Relaxed structures from a DFT study of P on N's site at the threading edge (a-type) dislocation in GaN (P63mc)

They can include metastable forms and reference structures, such as a clean host or a free molecule. Learned potentials proposed many of the starting structures, and made any amorphous part.

The defect in the dipole's cell (Ga340N339P, charge +1, net moment 1 μB), relaxed in r2SCAN:
680
Lattice="27.1054 0 -0.0001 1.511 27.6512 -0.0001 0 0 10.3674" pbc="T T T"
Ga 16.183 1.622 0
Ga 19.52 1.558 0.001
Ga 22.86 1.604 0
Ga 12.807 1.786 0.001
Ga 26.25 1.756 0
Ga 2.557 1.938 0
Ga 9.419 1.956 0
Ga 4.123 4.736 0
Ga 7.863 4.759 0.001
Ga 17.973 9.798 0.003
Ga 21.076 9.761 0.002
Ga 24.171 9.836 0.003
Ga 14.908 9.94 0.001
Ga 27.201 10.035 0.001
Ga 11.895 10.134 0
Ga 19.52 12.525 0.006
Ga 22.59 12.54 0.006
Ga 16.492 12.68 0.003
Ga 25.602 12.745 0.002
Ga 13.502 12.899 0.001
Ga 10.528 13.127 0
Ga 21.055 15.212 0.004
Ga 18.041 15.387 0.005
Ga 24.049 15.428 0.006
Ga 15.079 15.666 0.004
Ga 26.997 15.759 0.002
Ga 12.081 15.866 0.004
Ga 2.906 15.972 0.002
Ga 9.05 16.017 0.002
Ga 5.975 16.057 0.001
Ga 19.633 17.969 0.048
Ga 22.491 18.021 0.028
Ga 16.735 18.423 0.01
Ga 25.372 18.472 0.008
Ga 13.697 18.61 0.008
Ga 1.296 18.684 0.006
Ga 4.39 18.798 0.003
Ga 7.512 18.818 0.003
Ga 10.624 18.751 0.004
Ga 23.412 21.166 0.021
Ga 15.519 21.311 0.005
Ga 26.576 21.347 0.006
Ga 2.683 21.496 0.002
Ga 9.115 21.547 0.002
Ga 12.321 21.457 0.003
Ga 5.902 21.563 0.001
Ga 21.02 23.713 0.021
Ga 24.565 23.935 0.01
Ga 17.466 23.986 0.009
Ga 14.118 24.099 0.005
Ga 27.964 24.114 0.004
Ga 10.798 24.237 0.002
Ga 4.204 24.251 0.001
Ga 7.505 24.291 0.001
Ga 19.337 26.508 0.003
Ga 22.721 26.501 0.004
Ga 15.914 26.699 0.005
Ga 26.146 26.673 0.004
Ga 2.447 26.849 0.002
Ga 12.54 26.854 0.002
Ga 5.835 27 0
Ga 9.17 27 0
Ga 18.629 21.313 0.075
N 5.212 7.798 1.95
N 17.977 9.809 1.947
N 21.079 9.77 1.946
N 24.173 9.849 1.945
N 14.906 9.953 1.948
N 27.213 10.049 1.943
N 11.879 10.15 1.945
N 3.036 10.376 1.923
N 8.943 10.424 1.923
N 5.989 10.653 1.899
N 19.527 12.548 1.94
N 22.578 12.567 1.939
N 16.503 12.697 1.944
N 25.585 12.768 1.941
N 13.511 12.92 1.946
N 1.438 13.066 1.937
N 10.535 13.141 1.938
N 4.439 13.296 1.929
N 7.528 13.318 1.929
N 21.042 15.266 1.922
N 18.043 15.411 1.936
N 24.027 15.462 1.937
N 15.087 15.688 1.948
N 26.976 15.781 1.943
N 12.09 15.885 1.945
N 2.889 15.992 1.94
N 9.06 16.036 1.941
N 5.973 16.072 1.94
N 22.486 18.101 1.926
N 16.694 18.443 1.945
N 25.366 18.494 1.945
N 13.684 18.628 1.95
N 1.29 18.697 1.946
N 4.387 18.805 1.946
N 7.513 18.825 1.947
N 10.624 18.763 1.948
N 19.52 1.53 1.966
N 16.188 1.591 1.966
N 22.856 1.571 1.966
N 26.25 1.724 1.965
N 12.809 1.755 1.965
N 2.559 1.911 1.967
N 9.416 1.932 1.968
N 5.992 2.092 1.974
N 17.88 4.277 1.96
N 21.164 4.261 1.96
N 24.472 4.331 1.96
N 14.583 4.374 1.961
N 0.73 4.492 1.963
N 11.237 4.542 1.964
N 4.167 4.708 1.971
N 7.814 4.732 1.972
N 19.524 7.004 1.954
N 22.734 7.024 1.954
N 16.321 7.072 1.954
N 25.957 7.138 1.954
N 13.118 7.215 1.955
N 2.094 7.358 1.951
N 9.89 7.419 1.953
N 6.78 7.811 1.951
N 19.564 18.054 1.956
N 18.549 21.181 1.993
N 23.471 21.167 1.954
N 15.474 21.31 1.955
N 26.591 21.344 1.958
N 2.687 21.488 1.955
N 9.112 21.543 1.955
N 12.307 21.456 1.955
N 5.902 21.556 1.954
N 21.024 23.637 1.99
N 17.493 23.907 1.974
N 24.56 23.899 1.973
N 14.124 24.074 1.965
N 27.96 24.084 1.964
N 4.201 24.228 1.962
N 10.802 24.219 1.962
N 7.506 24.274 1.961
N 19.345 26.464 1.974
N 22.713 26.459 1.974
N 26.14 26.635 1.968
N 15.927 26.652 1.969
N 2.443 26.816 1.965
N 12.545 26.824 1.966
N 5.83 26.972 1.967
N 9.175 26.974 1.967
Ga 19.883 19.908 2.436
Ga 22.157 19.922 2.485
Ga 17.846 0.681 2.593
Ga 21.192 0.675 2.593
Ga 14.462 0.842 2.595
Ga 24.586 0.826 2.594
Ga 0.89 1.004 2.595
Ga 11.076 1.014 2.595
Ga 4.308 1.175 2.592
Ga 7.676 1.18 2.591
Ga 16.213 3.442 2.592
Ga 19.519 3.381 2.593
Ga 22.831 3.421 2.592
Ga 12.874 3.597 2.593
Ga 26.187 3.564 2.592
Ga 2.484 3.752 2.596
Ga 9.493 3.776 2.596
Ga 5.994 3.971 2.597
Ga 17.906 6.121 2.593
Ga 21.135 6.103 2.593
Ga 14.682 6.218 2.592
Ga 24.376 6.171 2.592
Ga 0.532 6.329 2.591
Ga 11.445 6.383 2.591
Ga 3.821 6.532 2.591
Ga 8.173 6.558 2.593
Ga 19.519 8.841 2.595
Ga 16.399 8.912 2.596
Ga 22.652 8.859 2.595
Ga 25.762 8.972 2.596
Ga 13.321 9.057 2.596
Ga 1.705 9.183 2.596
Ga 10.29 9.251 2.596
Ga 4.613 9.554 2.588
Ga 7.379 9.573 2.588
Ga 17.977 11.637 2.597
Ga 21.06 11.594 2.596
Ga 24.139 11.676 2.596
Ga 14.941 11.793 2.596
Ga 27.159 11.888 2.593
Ga 11.946 12 2.593
Ga 3.012 12.196 2.591
Ga 8.974 12.244 2.591
Ga 5.991 12.408 2.591
Ga 19.509 14.357 2.595
Ga 22.584 14.375 2.595
Ga 16.49 14.524 2.597
Ga 25.594 14.594 2.594
Ga 13.522 14.766 2.594
Ga 1.446 14.895 2.592
Ga 10.53 14.971 2.593
Ga 4.452 15.098 2.594
Ga 7.51 15.121 2.593
Ga 21.042 17.047 2.591
Ga 18.026 17.217 2.604
Ga 24.032 17.273 2.599
Ga 15.121 17.532 2.596
Ga 26.95 17.615 2.595
Ga 12.111 17.721 2.595
Ga 2.87 17.812 2.595
Ga 5.957 17.892 2.593
Ga 9.053 17.858 2.594
Ga 16.943 20.262 2.612
Ga 25.104 20.309 2.604
Ga 1.133 20.52 2.594
Ga 13.84 20.459 2.594
Ga 4.316 20.631 2.592
Ga 10.685 20.592 2.592
Ga 7.505 20.653 2.592
Ga 22.91 22.94 2.598
Ga 19.142 22.956 2.614
Ga 15.744 23.135 2.592
Ga 26.328 23.163 2.591
Ga 2.569 23.316 2.591
Ga 12.422 23.288 2.591
Ga 5.867 23.389 2.591
Ga 9.14 23.378 2.591
Ga 21.028 25.555 2.594
Ga 17.584 25.743 2.599
Ga 24.474 25.736 2.596
Ga 14.193 25.91 2.594
Ga 27.89 25.917 2.594
Ga 4.17 26.068 2.592
Ga 7.504 26.117 2.591
Ga 10.829 26.061 2.592
N 17.911 6.125 4.546
N 21.128 6.11 4.545
N 14.708 6.218 4.544
N 24.35 6.177 4.544
N 0.45 6.321 4.54
N 11.532 6.369 4.541
N 3.563 6.491 4.52
N 8.437 6.514 4.521
N 19.516 8.838 4.539
N 16.402 8.904 4.539
N 22.646 8.857 4.538
N 13.34 9.043 4.537
N 25.745 8.963 4.535
N 1.666 9.165 4.531
N 10.333 9.227 4.532
N 4.541 9.54 4.5
N 7.455 9.559 4.501
N 17.968 11.626 4.535
N 21.058 11.587 4.534
N 24.146 11.665 4.533
N 14.937 11.78 4.537
N 27.163 11.877 4.533
N 11.944 11.981 4.536
N 3.007 12.192 4.522
N 8.981 12.238 4.523
N 5.992 12.373 4.511
N 19.5 14.34 4.526
N 22.593 14.359 4.526
N 16.49 14.521 4.535
N 25.596 14.591 4.532
N 13.518 14.749 4.539
N 1.449 14.888 4.532
N 10.525 14.961 4.534
N 4.457 15.083 4.528
N 7.503 15.106 4.528
N 21.047 16.994 4.501
N 18.063 17.23 4.527
N 23.997 17.283 4.527
N 15.145 17.521 4.543
N 26.925 17.61 4.538
N 12.12 17.712 4.541
N 2.86 17.806 4.537
N 5.952 17.886 4.537
N 9.051 17.85 4.538
N 20.233 19.855 4.51
N 21.812 19.866 4.514
N 4.297 20.635 4.547
N 10.701 20.593 4.548
N 7.503 20.657 4.546
N 17.843 0.7 4.561
N 21.194 0.697 4.561
N 14.465 0.861 4.558
N 24.584 0.851 4.557
N 0.887 1.031 4.558
N 11.079 1.035 4.558
N 4.312 1.207 4.562
N 7.672 1.209 4.562
N 19.518 3.395 4.553
N 22.828 3.439 4.553
N 16.215 3.457 4.553
N 12.884 3.61 4.553
N 26.177 3.583 4.553
N 2.47 3.767 4.56
N 9.509 3.786 4.561
N 5.994 4.03 4.573
N 17.114 20.248 4.558
N 24.939 20.303 4.558
N 13.898 20.456 4.553
N 28.184 20.521 4.55
N 19.199 22.96 4.574
N 22.857 22.957 4.57
N 15.773 23.136 4.56
N 26.299 23.173 4.559
N 2.557 23.332 4.554
N 12.433 23.298 4.555
N 5.862 23.403 4.552
N 9.142 23.39 4.552
N 21.028 25.579 4.572
N 17.594 25.753 4.565
N 24.466 25.754 4.563
N 14.199 25.927 4.559
N 27.883 25.941 4.558
N 4.17 26.093 4.557
N 7.503 26.137 4.556
N 10.828 26.083 4.558
Ga 4.886 7.715 5.084
Ga 7.112 7.734 5.086
Ga 19.64 18.072 5.131
Ga 18.824 21.13 5.137
Ga 16.184 1.619 5.184
Ga 19.519 1.556 5.184
Ga 22.86 1.603 5.184
Ga 12.811 1.779 5.184
Ga 26.249 1.754 5.184
Ga 2.556 1.937 5.184
Ga 9.42 1.954 5.184
Ga 5.993 2.126 5.181
Ga 17.88 4.293 5.182
Ga 21.162 4.278 5.182
Ga 14.588 4.389 5.18
Ga 24.466 4.35 5.18
Ga 0.712 4.507 5.178
Ga 11.257 4.552 5.177
Ga 4.122 4.736 5.184
Ga 7.863 4.758 5.184
Ga 19.522 7.008 5.183
Ga 22.721 7.029 5.182
Ga 16.332 7.073 5.181
Ga 25.913 7.14 5.179
Ga 13.164 7.212 5.179
Ga 1.948 7.349 5.179
Ga 10.041 7.406 5.179
Ga 17.973 9.799 5.186
Ga 21.076 9.763 5.186
Ga 24.169 9.84 5.186
Ga 14.909 9.941 5.185
Ga 27.199 10.039 5.184
Ga 11.895 10.134 5.184
Ga 3.015 10.374 5.178
Ga 8.969 10.42 5.178
Ga 5.991 10.577 5.166
Ga 19.519 12.529 5.188
Ga 22.585 12.549 5.188
Ga 16.494 12.685 5.187
Ga 25.595 12.755 5.185
Ga 13.501 12.898 5.185
Ga 1.449 13.054 5.183
Ga 10.528 13.127 5.184
Ga 4.455 13.266 5.182
Ga 7.516 13.289 5.182
Ga 21.041 15.232 5.19
Ga 18.049 15.404 5.191
Ga 24.025 15.451 5.185
Ga 15.077 15.665 5.188
Ga 26.987 15.763 5.186
Ga 12.08 15.866 5.187
Ga 2.901 15.973 5.186
Ga 9.048 16.017 5.186
Ga 5.972 16.057 5.185
Ga 22.417 18.103 5.167
Ga 16.724 18.415 5.201
Ga 25.337 18.474 5.194
Ga 13.696 18.61 5.191
Ga 1.278 18.684 5.189
Ga 4.382 18.797 5.187
Ga 7.509 18.818 5.187
Ga 10.623 18.751 5.188
Ga 23.215 21.137 5.173
Ga 15.558 21.299 5.189
Ga 26.514 21.34 5.181
Ga 2.663 21.493 5.185
Ga 9.115 21.547 5.185
Ga 12.33 21.455 5.186
Ga 5.895 21.562 5.185
Ga 21.029 23.709 5.201
Ga 17.506 23.916 5.194
Ga 24.551 23.919 5.193
Ga 14.13 24.089 5.186
Ga 27.955 24.106 5.187
Ga 4.2 24.248 5.185
Ga 10.801 24.235 5.185
Ga 7.505 24.29 5.185
Ga 19.34 26.501 5.188
Ga 22.719 26.498 5.187
Ga 15.927 26.677 5.188
Ga 26.142 26.668 5.188
Ga 2.445 26.846 5.186
Ga 12.544 26.849 5.186
Ga 5.834 26.998 5.184
Ga 9.171 26.999 5.184
N 19.52 1.53 7.149
N 22.856 1.571 7.15
N 26.249 1.724 7.148
N 12.81 1.754 7.148
N 17.88 4.277 7.144
N 21.164 4.261 7.143
N 24.472 4.33 7.144
N 14.583 4.373 7.145
N 0.73 4.492 7.146
N 11.237 4.542 7.147
N 19.524 7.004 7.137
N 22.734 7.024 7.137
N 16.321 7.073 7.138
N 25.956 7.138 7.137
N 13.119 7.216 7.139
N 2.094 7.359 7.135
N 9.891 7.419 7.136
N 5.212 7.798 7.133
N 6.78 7.811 7.134
N 17.977 9.81 7.131
N 21.079 9.77 7.13
N 24.173 9.849 7.128
N 14.907 9.956 7.132
N 27.213 10.049 7.126
N 11.879 10.151 7.129
N 3.036 10.377 7.107
N 8.944 10.424 7.107
N 5.989 10.653 7.083
N 19.527 12.548 7.123
N 22.578 12.567 7.122
N 16.506 12.704 7.128
N 25.585 12.768 7.123
N 13.513 12.922 7.13
N 1.437 13.067 7.121
N 10.536 13.141 7.122
N 4.439 13.296 7.113
N 7.529 13.319 7.113
N 21.041 15.267 7.11
N 18.054 15.424 7.123
N 24.024 15.461 7.117
N 15.091 15.692 7.132
N 26.975 15.783 7.127
N 12.092 15.886 7.129
N 2.888 15.992 7.124
N 9.061 16.036 7.125
N 5.973 16.072 7.123
N 19.59 18.078 7.051
N 22.477 18.098 7.093
N 16.707 18.45 7.141
N 25.361 18.496 7.131
N 13.691 18.627 7.133
N 1.288 18.698 7.129
N 4.387 18.805 7.13
N 7.514 18.825 7.13
N 10.627 18.762 7.132
N 18.616 21.166 7.076
N 23.432 21.166 7.116
N 15.494 21.311 7.141
N 26.588 21.349 7.129
N 2.686 21.488 7.136
N 9.115 21.543 7.138
N 12.315 21.455 7.139
N 5.903 21.556 7.137
N 14.126 24.073 7.147
N 27.96 24.084 7.147
N 4.201 24.227 7.145
N 10.803 24.218 7.146
N 7.506 24.274 7.145
N 15.928 26.649 7.15
N 2.443 26.816 7.148
N 12.546 26.824 7.149
N 16.188 1.59 7.15
N 2.559 1.911 7.151
N 9.416 1.932 7.151
N 5.992 2.091 7.157
N 4.167 4.708 7.155
N 7.815 4.732 7.156
N 21.026 23.632 7.181
N 17.496 23.897 7.155
N 24.556 23.892 7.158
N 19.346 26.462 7.159
N 22.712 26.457 7.158
N 26.14 26.633 7.151
N 5.83 26.971 7.15
N 9.176 26.974 7.151
Ga 19.872 19.881 7.578
Ga 22.246 19.863 7.736
Ga 17.847 0.681 7.777
Ga 21.191 0.674 7.777
Ga 14.462 0.841 7.777
Ga 24.586 0.825 7.777
Ga 0.89 1.003 7.778
Ga 11.076 1.014 7.778
Ga 4.308 1.175 7.775
Ga 7.676 1.179 7.775
Ga 16.213 3.442 7.776
Ga 19.519 3.381 7.776
Ga 22.83 3.421 7.776
Ga 12.874 3.597 7.776
Ga 26.187 3.564 7.776
Ga 2.484 3.752 7.78
Ga 9.494 3.776 7.78
Ga 5.994 3.971 7.78
Ga 17.906 6.121 7.776
Ga 21.135 6.103 7.776
Ga 14.682 6.218 7.775
Ga 24.375 6.171 7.775
Ga 0.532 6.329 7.774
Ga 11.445 6.383 7.774
Ga 3.821 6.532 7.774
Ga 8.173 6.558 7.776
Ga 19.519 8.841 7.779
Ga 16.399 8.912 7.779
Ga 22.652 8.859 7.779
Ga 25.762 8.972 7.779
Ga 13.322 9.059 7.779
Ga 1.705 9.183 7.779
Ga 10.291 9.251 7.779
Ga 4.613 9.554 7.772
Ga 7.379 9.573 7.771
Ga 17.977 11.638 7.78
Ga 21.06 11.593 7.779
Ga 24.139 11.675 7.778
Ga 14.943 11.796 7.779
Ga 27.159 11.888 7.776
Ga 11.947 12.001 7.776
Ga 3.012 12.196 7.775
Ga 8.975 12.244 7.775
Ga 5.991 12.408 7.774
Ga 19.51 14.355 7.779
Ga 22.585 14.374 7.778
Ga 16.496 14.532 7.778
Ga 25.594 14.593 7.775
Ga 13.525 14.768 7.777
Ga 1.446 14.895 7.776
Ga 10.531 14.972 7.776
Ga 4.452 15.098 7.777
Ga 7.51 15.122 7.777
Ga 21.033 17.046 7.762
Ga 18.057 17.238 7.769
Ga 24.035 17.264 7.774
Ga 15.131 17.536 7.783
Ga 26.951 17.615 7.78
Ga 12.116 17.722 7.778
Ga 2.87 17.813 7.778
Ga 5.958 17.892 7.777
Ga 9.055 17.858 7.777
Ga 16.981 20.28 7.769
Ga 25.116 20.316 7.772
Ga 1.134 20.521 7.772
Ga 13.852 20.459 7.772
Ga 4.316 20.631 7.774
Ga 10.689 20.592 7.774
Ga 7.507 20.653 7.774
Ga 19.135 22.943 7.781
Ga 22.908 22.944 7.791
Ga 15.743 23.138 7.774
Ga 26.329 23.165 7.776
Ga 2.57 23.317 7.774
Ga 12.423 23.288 7.774
Ga 5.867 23.389 7.774
Ga 9.141 23.377 7.774
Ga 21.027 25.553 7.78
Ga 17.584 25.741 7.775
Ga 24.474 25.734 7.777
Ga 14.193 25.91 7.776
Ga 27.89 25.917 7.777
Ga 4.17 26.068 7.775
Ga 7.504 26.117 7.775
Ga 10.83 26.061 7.775
N 17.845 0.705 9.744
N 21.194 0.698 9.744
N 14.458 0.876 9.74
N 24.585 0.854 9.74
N 0.888 1.033 9.741
N 11.077 1.039 9.742
N 4.312 1.208 9.746
N 7.671 1.21 9.746
N 19.518 3.397 9.737
N 22.828 3.44 9.736
N 16.215 3.459 9.737
N 12.882 3.615 9.736
N 26.178 3.584 9.736
N 2.471 3.767 9.744
N 9.508 3.787 9.744
N 17.911 6.126 9.729
N 21.128 6.11 9.729
N 14.707 6.219 9.728
N 24.35 6.177 9.727
N 0.451 6.32 9.723
N 11.531 6.371 9.724
N 3.564 6.49 9.704
N 8.437 6.515 9.705
N 19.516 8.838 9.723
N 16.402 8.904 9.722
N 22.646 8.855 9.722
N 13.339 9.043 9.721
N 25.747 8.961 9.719
N 1.668 9.162 9.714
N 10.334 9.228 9.716
N 4.542 9.539 9.684
N 7.455 9.558 9.684
N 17.968 11.625 9.718
N 21.06 11.585 9.718
N 24.15 11.659 9.716
N 14.935 11.778 9.72
N 27.169 11.871 9.716
N 11.944 11.982 9.72
N 3.01 12.19 9.706
N 8.982 12.238 9.707
N 5.993 12.373 9.694
N 19.503 14.337 9.71
N 22.609 14.347 9.708
N 16.484 14.514 9.715
N 25.615 14.576 9.713
N 13.519 14.751 9.722
N 1.457 14.884 9.715
N 10.526 14.961 9.717
N 4.461 15.082 9.711
N 7.505 15.105 9.711
N 21.077 16.981 9.683
N 18.068 17.215 9.701
N 24.052 17.25 9.7
N 15.153 17.527 9.728
N 26.951 17.603 9.721
N 12.122 17.711 9.725
N 2.873 17.804 9.72
N 9.053 17.85 9.722
N 5.957 17.885 9.72
N 22.168 19.84 9.732
N 17.091 20.284 9.735
N 25.055 20.309 9.727
N 13.884 20.456 9.732
N 28.222 20.521 9.729
N 4.31 20.635 9.729
N 10.698 20.592 9.73
N 7.506 20.657 9.729
N 15.757 23.151 9.746
N 26.314 23.178 9.745
N 2.563 23.335 9.738
N 12.428 23.301 9.739
N 5.865 23.404 9.736
N 9.141 23.39 9.736
N 17.575 25.8 9.74
N 24.47 25.762 9.744
N 14.193 25.936 9.742
N 27.887 25.946 9.741
N 4.172 26.096 9.741
N 7.503 26.138 9.74
N 10.826 26.085 9.741
N 5.994 4.031 9.756
P 20.452 20.033 9.831
N 22.88 22.947 9.761
N 19.125 23.056 9.751
N 21.031 25.581 9.756
Ga 4.886 7.715 10.268
Ga 7.112 7.734 10.27
Ga 5.992 10.576 10.35
Ga 5.993 2.127 10.364
Ga 17.88 4.293 10.366
Ga 21.162 4.279 10.366
Ga 14.587 4.39 10.364
Ga 24.466 4.35 10.364
Ga 0.713 4.507 10.361
Ga 11.255 4.554 10.361
Ga 19.522 7.008 10.366
Ga 22.721 7.028 10.365
Ga 16.332 7.073 10.365
Ga 25.914 7.138 10.363
Ga 13.164 7.212 10.362
Ga 1.949 7.348 10.362
Ga 10.041 7.407 10.363
Ga 3.016 10.373 10.362
Ga 8.969 10.42 10.362
Ga 1.452 13.052 10.366
Ga 4.457 13.265 10.365
Ga 7.517 13.289 10.366
